Relaxed structures: ScZnInC2

In ScZnInC2, every In atom was replaced by Al, Ga or Tl. Each began in the structure of ScZnInC2, and the atoms and the lattice relaxed within its symmetry.

ScZnInC2 (P-4m2), unstable to distortion according to a learned potential, relaxed in PBEsol (GPAW):
{"group": "P-4m2", "cell": {"a": 3.765, "c": 5.287}, "sites": [["C", "2g", 0, 0.5, 0.2848], ["In", "1a", 0, 0, 0], ["Sc", "1c", 0.5, 0.5, 0.5], ["Zn", "1d", 0, 0, 0.5]]}

ScZnAlC2 (P-4m2), unstable to distortion according to a learned potential, relaxed in PBEsol (GPAW):
{"group": "P-4m2", "cell": {"a": 3.651, "c": 4.946}, "sites": [["Al", "1a", 0, 0, 0], ["C", "2g", 0, 0.5, 0.254], ["Sc", "1c", 0.5, 0.5, 0.5], ["Zn", "1d", 0, 0, 0.5]]}

ScZnTlC2 (P-4m2), unstable to distortion according to a learned potential, relaxed in PBEsol (GPAW):
{"group": "P-4m2", "cell": {"a": 3.85, "c": 5.431}, "sites": [["C", "2g", 0, 0.5, 0.3055], ["Sc", "1c", 0.5, 0.5, 0.5], ["Tl", "1a", 0, 0, 0], ["Zn", "1d", 0, 0, 0.5]]}

ScZnTlC2 (P-4m2), held on the lattice of ScZnInC2, relaxed in PBEsol (GPAW):
{"group": "P-4m2", "cell": {"a": 3.765, "c": 5.287}, "sites": [["C", "2g", 0, 0.5, 0.2955], ["Sc", "1c", 0.5, 0.5, 0.5], ["Tl", "1a", 0, 0, 0], ["Zn", "1d", 0, 0, 0.5]]}
